Relaxed crystal structures

Ca3SnSe4 (Cmmm), relaxed in r2SCAN:
{"group": "Cmmm", "cell": {"a": 11.955, "b": 8.469, "c": 4.217}, "sites": [["Sn", "2a", 0, 0, 0], ["Ca", "2b", 0.5, 0, 0], ["Ca", "4f", 0.25, 0.25, 0.5], ["Se", "4g", 0.2523, 0, 0], ["Se", "4j", 0, 0.2554, 0.5]]}

Ag3AsSe4 (Pmn21), relaxed in r2SCAN:
{"group": "Pmn2_1", "cell": {"a": 8.082, "b": 7.43, "c": 6.739}, "sites": [["Ag", "2a", 0, 0.165, 0], ["Ag", "4b", 0.2058, 0.2829, 0.3767], ["As", "2a", 0, 0.804, 0.405], ["Se", "2a", 0, 0.0818, 0.5738], ["Se", "2a", 0, 0.8158, 0.056], ["Se", "4b", 0.2328, 0.6343, 0.5049]]}

InGa3Se4 (Pm), relaxed in r2SCAN:
{"group": "Pm", "cell": {"a": 6.655, "b": 3.835, "c": 8.744, "beta": 105.27}, "sites": [["In", "1a", 0.22, 0, 0.661], ["Ga", "1a", 0.1165, 0, 0.3536], ["Ga", "1b", 0.7342, 0.5, 0.6681], ["Ga", "1b", 0.6304, 0.5, 0.3752], ["Se", "1a", 0.6211, 0, 0.8026], ["Se", "1b", 0.0998, 0.5, 0.8205], ["Se", "1a", 0.4184, 0, 0.2376], ["Se", "1b", 0.9023, 0.5, 0.2244]]}

In3Ga6Se8 (Pm), no spin, relaxed in r2SCAN:
{"group": "Pm", "cell": {"a": 6.707, "b": 7.765, "c": 9.807, "beta": 101.95}, "sites": [["In", "1a", 0.4965, 0, 0.983], ["In", "2c", 0.1897, 0.2567, 0.6064], ["Ga", "2c", 0.1134, 0.2557, 0.3341], ["Ga", "1a", 0.7088, 0, 0.6166], ["Ga", "1b", 0.7167, 0.5, 0.6155], ["Ga", "1a", 0.6323, 0, 0.3606], ["Ga", "1b", 0.6394, 0.5, 0.3557], ["Se", "2c", 0.5831, 0.2498, 0.7313], ["Se", "1a", 0.0642, 0, 0.7466], ["Se", "1b", 0.0669, 0.5, 0.7574], ["Se", "2c", 0.4324, 0.2484, 0.2395], ["Se", "1a", 0.9114, 0, 0.2262], ["Se", "1b", 0.9132, 0.5, 0.2158]]}
